Relaxed surfaces of Sr2Bi2O5 (P21/m)

Miller indices refer to the conventional cell with roughly a = 7.4 Å, b = 6.2 Å, c = 7.7 Å, beta = 104.6°. A slab's termination, or an adsorbate's site, needn't be the most stable one. Unless it was free, the lattice is the bulk crystal's, which may come from another functional.

A (100) slab with H added as an adsorbate (8 Bi, 1 H, 20 O and 8 Sr atoms, net moment 0.2 μB), relaxed in r2SCAN with the first 18 atoms held:
37
Lattice="6.1858 0 0 0 7.6674 0 0 0 29.5601" pbc="T T F"
O 1.546 1.01 6.647
Bi 1.546 6.673 7.126
Bi 1.546 2.962 7.306
O 0.061 6.647 8.55
O 3.031 6.647 8.55
O 0.054 2.866 8.709
O 3.039 2.866 8.709
Sr 4.639 0.916 9.05
Sr 4.639 4.775 9.164
Sr 1.546 6.675 10.651
Sr 1.546 2.834 10.879
O 3.164 0.855 11.194
O 6.115 0.855 11.194
O 3.157 4.824 11.257
O 6.122 4.824 11.257
Bi 4.639 0.99 12.605
Bi 4.639 4.719 12.669
O 4.639 6.7 13.429
O 1.539 2.825 13.645
Bi 1.544 0.857 14.449
Bi 1.543 4.817 14.376
O 0.061 4.714 15.803
O 3.026 4.713 15.8
O 0.075 0.993 15.876
O 3.018 0.995 15.869
Sr 4.637 6.698 16.157
Sr 4.637 2.845 16.36
Sr 1.54 4.76 17.858
Sr 1.548 0.948 18
O 3.139 6.668 18.364
O 6.128 6.675 18.381
O 3.142 2.884 18.478
O 6.123 2.873 18.493
Bi 4.626 6.401 19.741
Bi 4.626 3.146 19.865
O 4.54 0.935 20.47
H 4.627 0.906 21.433

A (100) slab with H added as an adsorbate (8 Bi, 1 H, 20 O and 8 Sr atoms, net moment 1 μB), relaxed in r2SCAN with the first 18 atoms held:
37
Lattice="6.1858 0 0 0 7.6674 0 0 0 29.5601" pbc="T T F"
O 1.546 1.01 6.647
Bi 1.546 6.673 7.126
Bi 1.546 2.962 7.306
O 0.061 6.647 8.55
O 3.031 6.647 8.55
O 0.054 2.866 8.709
O 3.039 2.866 8.709
Sr 4.639 0.916 9.05
Sr 4.639 4.775 9.164
Sr 1.546 6.675 10.651
Sr 1.546 2.834 10.879
O 3.164 0.855 11.194
O 6.115 0.855 11.194
O 3.157 4.824 11.257
O 6.122 4.824 11.257
Bi 4.639 0.99 12.605
Bi 4.639 4.719 12.669
O 4.639 6.7 13.429
O 1.527 2.827 13.628
Bi 1.539 4.819 14.352
Bi 1.585 0.891 14.493
O 0.034 4.74 15.763
O 3.009 4.709 15.765
O 0.093 1.002 15.873
O 3.041 1.065 15.938
Sr 4.636 6.709 16.179
Sr 4.704 2.866 16.462
Sr 1.428 4.858 17.839
Sr 1.661 0.91 18.07
O 3.21 6.442 18.343
O 6.127 6.79 18.389
O 0.196 2.864 18.493
O 3.574 3.691 18.577
H 3.729 4.657 18.558
O 3.877 1.231 19.312
Bi 4.606 6.966 19.769
Bi 5.089 2.792 20.095

A (100) slab (8 Bi, 20 O and 8 Sr atoms), relaxed in r2SCAN with the first 18 atoms held:
36
Lattice="6.1858 0 0 0 7.6674 0 0 0 29.5601" pbc="T T F"
O 1.546 1.01 6.647
Bi 1.546 6.673 7.126
Bi 1.546 2.962 7.306
O 0.061 6.647 8.55
O 3.031 6.647 8.55
O 0.054 2.866 8.709
O 3.039 2.866 8.709
Sr 4.639 0.916 9.05
Sr 4.639 4.775 9.164
Sr 1.546 6.675 10.651
Sr 1.546 2.834 10.879
O 3.164 0.855 11.194
O 6.115 0.855 11.194
O 3.157 4.824 11.257
O 6.122 4.824 11.257
Bi 4.639 0.99 12.605
Bi 4.639 4.719 12.669
O 4.639 6.7 13.429
O 1.552 2.843 13.639
Bi 1.548 4.825 14.394
Bi 1.551 0.887 14.465
O 0.064 4.72 15.806
O 3.029 4.721 15.81
O 0.073 1.022 15.874
O 3.025 1.021 15.878
Sr 4.642 6.709 16.188
Sr 4.641 2.87 16.417
Sr 1.55 4.767 17.901
Sr 1.544 0.958 18.016
O 3.151 6.676 18.359
O 6.135 6.676 18.358
O 3.154 2.894 18.52
O 6.124 2.9 18.52
Bi 4.644 6.579 19.762
Bi 4.638 2.869 19.943
O 4.65 0.865 20.419

A (100) slab (8 Bi, 20 O and 8 Sr atoms), relaxed in HSE06+D4 with the first 18 atoms held:
36
Lattice="6.1858 0 0 0 7.6674 0 0 0 29.5601" pbc="T T F"
O 1.546 1.01 6.647
Bi 1.546 6.673 7.126
Bi 1.546 2.962 7.306
O 0.061 6.647 8.55
O 3.031 6.647 8.55
O 0.054 2.866 8.709
O 3.039 2.866 8.709
Sr 4.639 0.916 9.05
Sr 4.639 4.775 9.164
Sr 1.546 6.675 10.651
Sr 1.546 2.834 10.879
O 3.164 0.855 11.194
O 6.115 0.855 11.194
O 3.157 4.824 11.257
O 6.122 4.824 11.257
Bi 4.639 0.99 12.605
Bi 4.639 4.719 12.669
O 4.639 6.7 13.429
O 1.546 2.834 13.607
Bi 1.546 4.805 14.343
Bi 1.546 0.886 14.405
O 0.068 4.704 15.739
O 3.025 4.704 15.739
O 0.074 1.015 15.799
O 3.019 1.015 15.799
Sr 4.639 6.701 16.118
Sr 4.639 2.858 16.34
Sr 1.546 4.756 17.819
Sr 1.546 0.951 17.927
O 3.148 6.668 18.271
O 6.131 6.668 18.271
O 3.158 2.887 18.432
O 6.121 2.887 18.432
Bi 4.639 6.579 19.657
Bi 4.639 2.85 19.84
O 4.639 0.855 20.298

A (100) slab with H added as an adsorbate (8 Bi, 1 H, 20 O and 8 Sr atoms, net moment 1 μB), relaxed in HSE06+D4 with the first 18 atoms held:
37
Lattice="6.1858 0 0 0 7.6674 0 0 0 29.5601" pbc="T T F"
O 1.546 1.01 6.647
Bi 1.546 6.673 7.126
Bi 1.546 2.962 7.306
O 0.061 6.647 8.55
O 3.031 6.647 8.55
O 0.054 2.866 8.709
O 3.039 2.866 8.709
Sr 4.639 0.916 9.05
Sr 4.639 4.775 9.164
Sr 1.546 6.675 10.651
Sr 1.546 2.834 10.879
O 3.164 0.855 11.194
O 6.115 0.855 11.194
O 3.157 4.824 11.257
O 6.122 4.824 11.257
Bi 4.639 0.99 12.605
Bi 4.639 4.719 12.669
O 4.639 6.7 13.429
O 1.522 2.826 13.596
Bi 1.534 4.812 14.284
Bi 1.59 0.897 14.435
O 0.038 4.739 15.683
O 3.007 4.711 15.669
O 0.093 0.997 15.788
O 3.036 1.069 15.87
Sr 4.639 6.708 16.101
Sr 4.707 2.865 16.362
Sr 1.426 4.844 17.745
Sr 1.661 0.909 17.986
O 3.211 6.417 18.241
O 6.128 6.786 18.31
O 0.187 2.853 18.384
H 3.718 4.604 18.446
O 3.555 3.644 18.459
O 3.883 1.191 19.272
Bi 4.592 6.927 19.658
Bi 5.1 2.763 19.99

A (100) slab with H added as an adsorbate (8 Bi, 1 H, 20 O and 8 Sr atoms), relaxed in HSE06+D4 with the first 18 atoms held:
37
Lattice="6.1858 0 0 0 7.6674 0 0 0 29.5601" pbc="T T F"
O 1.546 1.01 6.647
Bi 1.546 6.673 7.126
Bi 1.546 2.962 7.306
O 0.061 6.647 8.55
O 3.031 6.647 8.55
O 0.054 2.866 8.709
O 3.039 2.866 8.709
Sr 4.639 0.916 9.05
Sr 4.639 4.775 9.164
Sr 1.546 6.675 10.651
Sr 1.546 2.834 10.879
O 3.164 0.855 11.194
O 6.115 0.855 11.194
O 3.157 4.824 11.257
O 6.122 4.824 11.257
Bi 4.639 0.99 12.605
Bi 4.639 4.719 12.669
O 4.639 6.7 13.429
O 1.545 2.826 13.597
Bi 1.546 4.804 14.312
Bi 1.546 0.877 14.397
O 0.065 4.712 15.707
O 3.027 4.711 15.706
O 0.075 1.007 15.79
O 3.017 1.007 15.791
Sr 4.638 6.703 16.112
Sr 4.638 2.851 16.303
Sr 1.545 4.764 17.775
Sr 1.545 0.956 17.935
O 3.146 6.664 18.268
O 6.129 6.665 18.271
O 3.148 2.897 18.381
O 6.127 2.896 18.383
Bi 4.636 6.404 19.638
Bi 4.637 3.163 19.757
O 4.64 0.941 20.301
H 4.623 0.911 21.265
